Relaxed structures: TiAl3

The amount of Zr in TiAl3 was varied, by putting it in place of one Ti atom (site 1 of 2) in cells of 32 and 16 atoms. In each cell the atoms and the lattice relaxed.

Zr substituting for Ti (site 1 of 2) in TiAl3 (I4/mmm), 12.5% Zr, relaxed in r2SCAN (VASP):
32
Lattice="-3.8664 3.8664 0 -3.8664 -3.8664 0 -1.9332 -1.9332 16.9068" pbc="T T T"
Zr -3.866 -3.866 1.974
Ti -3.866 0 1.97
Al -5.8 -1.933 2.109
Al -1.933 -1.933 2.109
Al -3.866 -1.922 4.224
Al -5.789 0 4.224
Al -1.944 0 4.224
Al -3.866 1.922 4.224
Ti -5.8 -1.933 6.335
Ti -1.933 -1.933 6.335
Al -3.866 -3.866 6.357
Al -3.866 0 6.364
Al -5.799 -3.866 8.467
Al -7.733 -1.933 8.467
Al -3.866 -1.934 8.467
Al -5.8 0 8.467
Ti -3.866 -3.866 10.604
Al -5.8 -1.933 10.573
Al -1.933 -1.933 10.573
Ti -3.866 0 10.603
Al -5.8 -3.867 12.716
Al -7.733 -1.933 12.716
Al -3.866 -1.933 12.716
Al -5.8 0 12.716
Al -3.866 -3.866 14.774
Al -3.866 0 14.774
Ti -5.8 -1.933 14.9
Ti -1.933 -1.933 14.915
Al -5.8 -3.847 16.856
Al -7.713 -1.933 16.856
Al -3.886 -1.933 16.856
Al -5.8 -0.019 16.856

Zr substituting for Ti (site 1 of 2) in TiAl3 (I4/mmm), 12.5% Zr, relaxed in PBEsol (VASP):
32
Lattice="-3.86 3.86 0 -3.8599 -3.8599 0 -1.93 -1.93 16.896" pbc="T T T"
Zr -3.86 -3.86 1.973
Ti -3.86 0 1.965
Al -5.79 -1.93 2.105
Al -1.93 -1.93 2.105
Al -3.86 -1.919 4.222
Al -5.779 0 4.222
Al -1.941 0 4.222
Al -3.86 1.919 4.222
Ti -5.79 -1.93 6.33
Ti -1.93 -1.93 6.33
Al -3.86 -3.86 6.353
Al -3.86 0 6.359
Al -5.789 -3.86 8.462
Al -7.72 -1.93 8.462
Al -3.86 -1.93 8.462
Al -5.79 0 8.462
Ti -3.86 -3.86 10.597
Al -5.79 -1.93 10.566
Al -1.93 -1.93 10.566
Ti -3.86 0 10.596
Al -5.79 -3.86 12.706
Al -7.72 -1.93 12.706
Al -3.86 -1.93 12.706
Al -5.79 0 12.706
Al -3.86 -3.86 14.767
Al -3.86 0 14.767
Ti -5.79 -1.93 14.893
Ti -1.93 -1.93 14.908
Al -5.79 -3.841 16.847
Al -7.701 -1.93 16.847
Al -3.879 -1.93 16.847
Al -5.79 -0.019 16.847

Zr substituting for Ti (site 1 of 2) in TiAl3 (I4/mmm), 25% Zr, relaxed in r2SCAN (VASP):
16
Lattice="0 -3.8876 0 -3.8876 0 0 1.9438 -1.9438 -16.9472" pbc="T T T"
Zr -1.944 -1.944 -14.974
Al 0 -3.888 -14.815
Al -1.944 -3.888 -12.668
Al 0 -1.944 -12.668
Ti 0 -3.888 -10.569
Al -1.944 -1.944 -10.546
Al -1.944 -3.888 -8.446
Al 0 -1.944 -8.446
Al 0 -3.888 -6.351
Ti -1.944 -1.944 -6.317
Al -1.944 -3.888 -4.217
Al 0 -1.944 -4.217
Al -1.944 -1.944 -2.175
Ti 0 -3.888 -2.025
Al -1.944 -3.888 -0.098
Al 0 -1.944 -0.098

Zr substituting for Ti (site 1 of 2) in TiAl3 (I4/mmm), 25% Zr, relaxed in PBEsol (VASP):
16
Lattice="0 -3.8804 0 -3.8804 0 0 1.9402 -1.9402 -16.9341" pbc="T T T"
Zr -1.94 -1.94 -14.963
Al 0 -3.88 -14.809
Al -1.94 -3.88 -12.66
Al 0 -1.94 -12.66
Ti 0 -3.88 -10.562
Al -1.94 -1.94 -10.54
Al -1.94 -3.88 -8.44
Al 0 -1.94 -8.44
Al 0 -3.88 -6.346
Ti -1.94 -1.94 -6.312
Al -1.94 -3.88 -4.214
Al 0 -1.94 -4.214
Al -1.94 -1.94 -2.167
Ti 0 -3.88 -2.02
Al -1.94 -3.88 -0.094
Al 0 -1.94 -0.094
